Relaxed structures: amorphous Si72Al19B9 oxide

A learned potential made each cell by melting and quenching, and DFT then relaxed it at 0 K.

A cell of the glass, with its volume free (Al7B3O65Si25), relaxed in r2SCAN+rVV10:
100
Lattice="11.4995 0 0 0 11.4995 0 0 0 11.4995" pbc="T T T"
O 10.486 1.127 0.055
O 0.363 5.835 0.087
O 0.714 10.568 0.062
O 10.273 3.781 0.211
Si 1.865 6.463 0.186
O 9.167 6.102 0.302
O 10.72 8.394 0.256
O 8.057 2.145 0.522
O 3.007 3.281 0.5
Si 9.721 2.381 0.74
Si 10.508 5.313 0.756
Si 7.65 5.781 0.825
Si 11.148 11.421 0.94
O 9.981 10.454 1.536
O 7.083 7.098 1.595
O 5.312 3.147 1.71
O 2.474 6.344 1.653
O 7.755 4.505 1.783
Si 10.389 8.891 1.781
Si 3.756 2.835 1.871
Al 6.988 2.984 1.978
O 0.352 0.547 2.248
O 3.36 1.367 2.302
O 9.934 2.309 2.325
O 10.677 5.468 2.374
O 0.347 8.753 2.491
O 9.234 8.169 2.622
O 0.91 2.956 2.868
Si 7.708 7.704 2.965
Si 11.297 1.817 3.062
O 3.108 3.893 3.059
Al 2.84 5.739 3.183
O 7.427 2.011 3.307
O 4.997 10.827 3.346
Al 3.46 0.107 3.486
O 6.871 8.934 3.541
O 2.152 10.472 3.523
B 1.801 3.605 3.7
Si 1.257 9.206 3.774
O 1.3 5.054 3.948
Si 11.151 5.399 3.906
O 7.793 6.47 4.022
O 4.041 6.308 4.249
O 2.185 7.947 4.252
Si 5.737 9.812 4.317
O 10.92 1.597 4.61
O 6.75 4.049 4.737
O 10.401 4.194 4.657
O 10.91 6.78 4.711
Si 7.281 2.498 4.815
O 0.072 9.369 4.921
O 1.949 2.963 5.044
O 4.663 8.816 5
O 3.308 0.905 5.078
Si 3.606 7.612 5.105
Si 7.178 5.539 5.173
Si 10.227 2.797 5.506
O 6.263 1.502 5.589
B 2.629 1.855 5.615
Si 10.901 8.102 5.646
O 6.49 10.587 5.553
O 8.668 2.478 5.676
O 6.001 6.31 6.055
B 6.598 0.294 6.163
O 9.452 8.462 6.286
O 8.175 5.489 6.516
O 3.193 7.419 6.646
Al 1.215 3.463 6.691
O 11.093 2.93 6.846
O 1.768 4.996 6.886
O 2.343 2.022 7.029
O 0.38 7.784 6.957
O 7.085 0.366 7.442
Si 6.962 6.222 7.384
Al 1.899 6.582 7.377
Si 8.835 8.414 7.807
O 7.413 7.673 7.92
O 8.659 9.907 8.399
O 6.326 5.317 8.523
Si 0.005 7.777 8.609
Al 2.806 1.761 8.68
O 9.909 7.544 8.673
Si 7.535 11.013 8.737
O 1.123 6.706 8.957
O 3.585 0.406 9.256
O 0.293 9.146 9.426
O 6.192 10.389 9.403
O 2.341 3.165 9.489
O 8.139 0.656 9.765
O 7.199 3.191 9.812
Si 6.225 4.499 9.895
Al 5.052 0.012 9.972
O 4.727 3.938 10.049
Si 7.284 1.768 10.571
Si 3.195 4.024 10.582
O 2.808 5.582 10.688
O 5.825 1.197 10.93
Si 0.549 9.033 11.033
O 6.654 5.489 11.083
O 1.809 8.06 11.31

A cell of the glass, with its volume free (Al7B3O65Si25), relaxed in r2SCAN+rVV10:
100
Lattice="11.1968 0 0 0 11.1968 0 0 0 11.1968" pbc="T T T"
Si 1.662 4.004 0.092
Al 4.543 3.069 0.239
O 5.933 6.884 0.18
O 0.089 9.278 0.399
O 1.587 5.571 0.579
O 3.442 7.512 0.635
Si 4.937 8.086 0.62
O 9.91 1.355 0.807
O 7.933 3.023 1.114
O 8.336 5.61 1.062
O 1.352 2.934 1.249
Si 7.208 4.444 1.242
O 1.924 11.189 1.341
Si 2.485 6.522 1.533
Si 9.131 2.248 1.881
O 9.989 7.778 1.927
Si 0.202 8.585 1.894
O 4.085 2.888 1.991
O 5.406 8.714 2.012
Si 8.853 6.647 2.235
O 1.431 7.594 2.192
Al 2.364 2.313 2.485
O 6.236 4.628 2.463
O 3.435 5.645 2.488
B 1.32 10.971 2.529
O 10.062 3.285 2.691
O 7.709 9.971 2.692
O 7.535 7.371 2.751
O 0.46 9.932 2.814
O 8.429 1.312 2.983
Al 4.595 4.415 2.977
Si 6.705 8.708 2.964
O 1.645 0.813 3.431
O 9.436 5.737 3.416
O 0.755 4.978 3.51
Si 10.418 4.506 3.692
Si 8.012 11.185 3.736
O 2.238 3.172 4.001
B 1.75 4.416 4.275
O 6.136 8.75 4.465
O 6.638 0.16 4.601
O 4.742 4.396 4.69
O 9.152 10.792 4.838
Al 1.22 0.831 5.186
O 10.263 4.135 5.242
O 2.243 5.066 5.372
O 1.048 10.307 5.403
Si 6.192 10.021 5.459
O 11.033 1.684 5.726
Si 3.74 4.641 5.881
O 4.734 10.292 6.005
O 2.688 1.051 6.322
Si 10.482 3.04 6.395
Si 8.841 10.577 6.429
O 7.449 9.705 6.473
Si 0.492 9.489 6.638
O 0.25 7.879 6.668
O 3.72 3.247 6.788
O 4.151 5.835 6.912
B 3.534 1.967 6.968
O 10.23 10.058 7.095
Al 3.529 10.764 7.083
O 9.051 3.086 7.176
O 8.434 0.654 7.285
O 0.418 3.428 7.482
O 1.929 9.784 7.604
O 8.966 7.377 7.833
O 4.281 1.18 7.916
Si 10.603 7.337 7.995
Si 8.363 1.998 8.137
O 10.975 5.816 8.342
O 6.769 2.299 8.418
O 2.257 4.932 8.432
Si 3.439 5.98 8.354
O 4.168 9.588 8.399
Si 0.711 4.531 8.609
O 2.758 7.42 8.656
O 6.593 8.372 8.723
Si 2.663 8.977 8.88
Si 5.611 1.341 9.017
O 6.186 11.023 9.028
Si 7.896 7.411 9.064
O 11.054 8.382 9.144
Si 5.63 9.538 9.242
O 7.233 5.925 9.299
O 9.191 1.9 9.518
O 4.575 5.724 9.453
O 0.336 0.567 10.132
O 0.549 3.916 10.092
Si 5.944 5.741 10.242
O 2.373 9.676 10.231
O 9.226 10.588 10.302
O 5.085 1.775 10.442
O 8.637 7.909 10.393
Al 9.959 9.027 10.368
Si 9.963 0.813 10.455
O 3.155 3.745 10.733
O 5.121 9.268 10.73
O 6.054 4.329 11.138
Al 1.225 10.619 11.055

A cell of the glass, with its volume free (Al6B4O65Si25), relaxed in r2SCAN+rVV10:
100
Lattice="11.4017 0 0 0 11.4017 0 0 0 11.4017" pbc="T T T"
O 8.559 2.039 0.225
O 4.712 8.598 0.276
Si 9.108 0.625 0.859
O 6.875 7.296 0.9
Si 4.135 9.905 1.029
O 6.358 2.197 1.419
Si 1.458 6.368 1.478
O 1.064 7.952 1.575
O 5.423 10.656 1.633
O 7.984 11.269 1.735
O 10.385 0.831 1.803
O 5.269 4.572 1.995
O 0.288 5.509 2.209
O 2.835 6.126 2.23
O 3.057 9.594 2.184
Si 6.101 3.328 2.534
Si 6.827 7.44 2.527
Si 6.776 10.532 2.484
Si 1.574 9.11 2.578
O 0.446 10.264 2.572
Al 4.355 5.746 2.853
O 7.166 9.009 2.853
Si 10.984 0.095 3.127
O 7.994 6.484 3.127
O 5.408 7.066 3.183
O 7.454 3.855 3.318
O 5.117 2.518 3.558
Si 0.056 5.091 3.744
O 6.487 11.377 3.817
O 0.548 1.105 3.903
O 9.882 4.846 3.939
Si 8.291 5.121 3.945
O 0.819 3.72 4.097
O 1.697 8.592 4.102
O 9.728 11.013 4.084
O 3.853 4.687 4.466
Si 4.146 3.011 4.708
O 0.748 6.224 4.708
O 2.782 2.184 4.772
Si 1.154 2.308 4.778
Si 0.937 7.747 5.228
B 9.359 10.912 5.387
Si 6.599 11.29 5.383
O 7.937 5.351 5.502
O 10.908 8.424 5.601
B 3.404 5.29 5.673
O 7.987 10.37 5.715
O 3.657 6.603 5.785
O 7.032 1.327 5.96
O 4.985 3.016 6.067
O 5.318 10.687 6.109
O 0.573 2.176 6.261
O 10.023 11.249 6.462
O 2.82 4.503 6.6
B 3.204 7.576 6.641
B 10.211 7.758 6.597
O 1.913 7.974 6.561
Si 6.26 2.42 6.853
Si 7.517 5.138 7.047
O 10.797 6.587 7.012
O 9.057 8.188 7.09
O 7.3 3.55 7.27
O 6.155 5.939 7.283
Al 8.05 9.501 7.346
O 4.14 8.157 7.482
Al 4.985 9.8 7.541
O 10.708 4.031 7.597
O 6.487 8.866 7.718
Si 0.17 2.667 7.753
Si 10.281 5.497 8.105
O 8.664 5.558 8.127
O 5.641 1.726 8.159
Si 2.671 4.256 8.227
Al 5.719 7.318 8.156
Al 10.137 11.365 8.201
O 10.756 1.536 8.535
O 1.578 3.098 8.473
O 8.328 10.765 8.608
O 10.876 9.922 8.7
O 4.105 3.83 8.838
O 2.212 5.679 8.823
O 4.633 10.545 9.011
O 2.075 10.881 9.141
Al 1.02 9.549 9.168
Si 4.882 2.506 9.365
O 11.039 5.892 9.483
O 1.377 7.984 9.676
Si 1.153 6.409 9.836
O 5.81 7.15 9.838
Si 3.471 11.291 9.832
O 3.776 1.486 9.93
Si 7.828 10.699 10.213
O 6.073 2.956 10.389
O 6.79 0.495 10.609
O 7.151 9.3 10.606
O 9.255 11.028 10.963
Si 6.14 8.073 11.087
Si 6.939 1.967 11.337
O 1.489 5.932 11.333
O 3.377 10.838 11.378

A cell of the glass, with its volume free (Al7B3O67Si26), relaxed in r2SCAN+rVV10:
103
Lattice="11.1243 0 0 0 11.1243 0 0 0 11.1243" pbc="T T T"
O 4.529 1.282 0.133
Si 9.303 7.582 0.056
O 0.132 4.98 0.214
Si 5.057 8.257 0.21
O 8.771 0.519 0.276
O 8.93 9.114 0.328
O 2.505 10.708 0.518
O 7.899 4.276 0.788
O 2.042 6.798 0.881
O 4.665 6.82 0.862
Si 3.286 0.868 1.081
O 10.346 2.361 1.069
O 8.692 6.773 1.31
O 2.318 2.108 1.4
Al 10.897 3.887 1.412
O 5.291 9.294 1.43
Si 9.296 1.297 1.612
Si 3.376 6.3 1.67
O 3.404 4.706 1.752
Si 8.321 5.346 1.922
O 8.011 2.048 2.3
Al 2.513 3.453 2.445
O 3.803 0.349 2.584
O 9.778 4.818 2.55
O 9.958 0.304 2.693
O 0.881 4.046 2.859
Al 5.084 10.204 2.905
O 7.345 5.539 3.172
O 3.361 6.959 3.168
O 6.343 0.229 3.256
Si 6.94 1.678 3.424
O 1.296 0.113 3.718
O 5.836 2.825 3.677
O 3.193 2.661 3.91
Si 10.723 4.38 3.909
Al 2.799 0.857 4.008
Si 10.856 10.982 3.988
O 10.358 9.414 4.218
O 10.089 3 4.267
O 4.452 4.939 4.366
O 5.72 7.208 4.381
Si 4.229 6.541 4.476
Si 7.188 6.527 4.462
O 8.409 7.612 4.496
O 4.452 9.682 4.483
Si 4.597 3.372 4.58
O 7.818 1.6 4.905
O 7.807 10.051 4.992
O 10.962 5.401 5.066
Si 9.055 8.984 5.068
O 10.434 0.627 5.33
Al 9.54 2.068 5.581
O 3.381 0.535 5.706
Si 7.499 0.269 5.817
O 7.295 5.654 5.808
O 3.456 6.848 5.847
Si 3.746 10.033 5.885
O 4.601 2.961 6.096
O 2.396 9.179 6.139
O 6.096 0.436 6.572
Al 10.784 5.95 6.725
O 9.432 8.981 6.676
Si 2.414 7.677 6.804
O 9.257 3.158 6.885
O 0.969 7.031 6.883
O 8.578 0.365 7.048
Al 3.608 1.912 7.023
B 7.833 6.192 6.975
O 9.155 6.208 7.164
O 1.897 2.152 7.253
O 4.522 9.877 7.339
Si 8.732 9.99 7.737
O 6.935 6.735 7.874
O 7.165 9.527 7.89
Si 5.896 10.539 7.877
O 11.033 4.674 8.141
Si 9.836 3.416 8.334
O 3.122 7.763 8.275
O 4.295 1.935 8.62
Si 1.266 2.162 8.722
O 10.757 2.169 8.789
B 1.052 4.761 9.044
O 9.446 10.192 9.132
O 5.93 0.148 9.312
B 2.972 8.616 9.323
O 1.685 3.623 9.385
O 1.834 9.402 9.408
O 8.743 3.788 9.455
O 1.41 5.994 9.489
Si 7.069 6.772 9.486
O 1.731 0.908 9.597
Si 5.271 1.569 9.835
O 8.646 6.984 9.836
O 6.59 5.289 9.954
O 6.445 2.661 10.188
O 6.305 7.923 10.327
O 3.892 8.735 10.319
Si 7.395 3.958 10.37
Si 1.492 10.645 10.392
Si 9.56 10.406 10.733
Si 0.882 6.354 10.992
O 10.906 7.526 11.019
O 0.012 10.555 10.997

A cell of the glass, with its volume free (Al7B3O67Si26), relaxed in r2SCAN+rVV10:
103
Lattice="11.3652 0 0 0 11.3652 0 0 0 11.3652" pbc="T T T"
O 9.764 0.991 0.014
O 8.645 3.34 0.009
O 1.521 8.347 0.021
O 6.007 3.29 0.195
O 6.365 6.132 0.203
O 2.56 10.71 0.24
Si 0.89 6.926 0.32
Si 10.009 2.53 0.361
O 7.902 10.664 0.741
O 6.201 8.655 0.999
O 3.72 1.579 1.129
Si 2.446 4.604 1.086
O 10.855 7.026 1.11
O 2.084 6.16 1.152
O 4.08 4.391 1.311
Al 4.932 2.705 1.516
Si 7.432 9.442 1.669
O 8.698 8.44 1.853
O 10.4 2.557 1.969
O 1.439 3.879 2.119
Si 9.783 7.321 2.263
O 9.035 5.944 2.746
B 10.901 1.738 2.893
O 5.828 2.35 2.916
O 6.891 10.137 3.009
O 10.621 0.436 3.104
Si 0.96 3.997 3.636
O 10.615 7.794 3.568
O 0.47 2.355 3.882
O 10.919 4.683 4
B 6.071 10.277 4.084
Si 9.36 5.314 4.217
O 5.393 0.079 4.309
Si 5.524 1.685 4.352
O 2.343 4.343 4.402
Si 10.266 11.144 4.569
O 7.923 4.591 4.656
O 5.065 4.757 4.792
O 8.762 0.073 4.947
O 4.09 2.339 4.857
O 8.427 8.58 4.983
O 5.904 9.24 4.966
O 10.785 9.672 4.953
Si 9.954 8.014 5.067
Si 3.731 3.892 5.18
O 6.699 2.07 5.437
O 9.762 2.566 5.396
Si 6.554 5.101 5.425
O 9.629 6.389 5.382
Si 11.27 2.122 5.536
O 0.011 0.511 5.605
O 6.61 6.708 5.552
Si 6.992 8.293 5.678
Al 8.384 1.529 5.809
O 0.932 2.967 6.364
O 1.938 9.528 6.617
Al 0.268 9.815 6.587
O 3.308 4.054 6.745
O 10.589 8.196 6.658
O 6.46 4.318 6.903
O 7.105 8.695 7.254
Al 6.713 2.518 7.44
O 8.186 1.683 7.491
Si 2.088 3.258 7.494
O 3.916 11.002 7.625
O 4.128 8.378 7.755
Si 3.095 9.591 7.75
O 5.167 1.981 7.896
O 10.895 10.62 7.902
O 2.559 1.843 8.043
O 11.245 6.105 7.988
Si 10.199 7.31 8.028
O 8.65 6.831 8.154
O 5.99 6.561 8.331
Si 3.961 1.058 8.368
Al 5.94 4.83 8.548
Si 7.241 7.626 8.451
O 1.371 4.129 8.619
O 2.502 6.497 8.667
Si 1.158 5.716 8.926
Al 4.124 7.07 8.916
O 7.014 3.566 9.191
O 10.446 8.378 9.213
O 2.31 9.635 9.197
Si 10.464 10.022 9.313
O 4.608 4.955 9.652
O 8.979 10.544 9.702
O 4.005 0.885 9.984
O 7.13 8.17 9.964
O 0.583 5.999 10.412
O 7.336 1.232 10.455
O 4.543 7.658 10.508
O 0.152 10.357 10.494
Si 7.291 2.833 10.62
Si 1.658 9.762 10.65
Si 8.476 0.136 10.881
O 1.58 1.578 10.876
B 1.206 2.871 10.92
O 11.243 3.212 10.963
O 2.18 3.838 11.07
Si 6.032 7.659 11.106
Si 3.011 0.857 11.256
Al 5.187 4.924 11.294

A cell of the glass, with its volume free (Al7B3O67Si26), relaxed in r2SCAN+rVV10:
103
Lattice="11.271 0 0 0 11.271 0 0 0 11.271" pbc="T T T"
O 1.019 0.886 0.169
O 7.686 1.649 0.164
O 8.883 4.575 0.176
O 3.716 4.087 0.506
O 0.671 8.425 0.501
O 3.185 10.841 0.508
O 9.88 1.088 0.757
O 5.214 1.847 0.89
O 10.749 6.616 1.032
O 4.141 7.253 0.963
B 8.673 1.683 1.079
O 7.597 9.39 1.081
B 10.852 8.067 1.258
Si 4.189 2.955 1.483
Al 9.272 5.592 1.519
O 8.166 6.873 1.831
O 2.927 1.921 1.866
O 9.969 8.79 1.928
Al 1.205 1.475 1.963
Al 3.46 0.154 2.093
Si 8.343 8.429 2.14
O 8.616 2.274 2.296
O 0.038 2.489 2.606
Si 4.241 7.331 2.567
O 4.749 3.484 2.903
O 9.703 4.602 2.851
O 4.799 10.829 2.948
O 1.805 0.104 3.024
O 5.645 8.127 2.962
Si 9.858 3.037 3.05
O 3.353 8.58 3.2
O 4.028 5.937 3.33
O 7.95 8.869 3.644
Si 4.787 9.38 3.618
Si 4.458 4.554 4.088
Si 1.703 0.237 4.714
O 9.653 2.645 4.653
O 9.586 7.329 4.746
O 2.531 1.582 5.032
O 5.77 4.72 4.996
Si 8.127 8.008 5.008
O 3.3 4.031 5.09
O 0.193 0.427 5.16
O 4.962 9.553 5.227
O 7.049 6.881 5.417
O 2.422 10.231 5.395
O 10.709 5.042 5.542
Al 10.005 1.173 5.635
O 0.836 7.299 5.594
Si 10.639 6.624 5.73
O 8.816 11.237 5.783
Al 9.549 3.867 6.009
Si 2.877 2.788 6.066
Si 6.716 5.443 6.085
Si 3.623 9.394 6.117
O 3.315 7.786 6.163
O 8.098 9.023 6.243
O 8.024 4.559 6.342
B 8.856 10.117 6.514
Si 1.915 7.273 6.797
O 1.518 3.272 6.863
O 3.967 2.268 7.116
O 9.817 2.351 7.057
O 10.165 7.024 7.25
O 5.91 5.632 7.525
O 1.973 5.811 7.477
O 3.733 9.871 7.675
O 9.665 10.005 7.654
Si 1.259 4.416 7.991
O 1.606 8.375 7.981
O 10.909 4.707 8.185
Si 9.37 2.137 8.637
Si 10.263 6.164 8.591
O 8.559 0.746 8.803
Al 4.306 2.3 8.816
Si 2.633 9.345 8.774
Si 5.437 5.224 9.007
O 8.488 3.37 9.099
O 4.318 4.064 9.093
Si 9.145 10.51 9.077
O 8.799 5.963 9.203
O 1.798 4.045 9.431
O 1.865 10.596 9.45
O 5.833 1.854 9.52
O 10.696 1.955 9.589
O 11.183 6.9 9.691
O 8.007 9.595 9.744
O 4.42 6.282 9.817
O 3.154 1.548 9.892
Si 8.214 4.681 10.008
O 6.622 4.932 10.047
O 3.34 8.579 10.005
O 10.403 10.648 10.112
Al 3.041 4.824 10.366
Si 2.451 0.325 10.584
O 5.911 8.326 10.585
Si 10.774 0.814 10.735
Si 4.453 7.671 10.714
Si 6.888 9.571 10.92
Si 6.175 1.285 10.963
O 6.044 10.935 10.959
O 2.015 6.085 11.107
Si 0.696 6.903 11.085
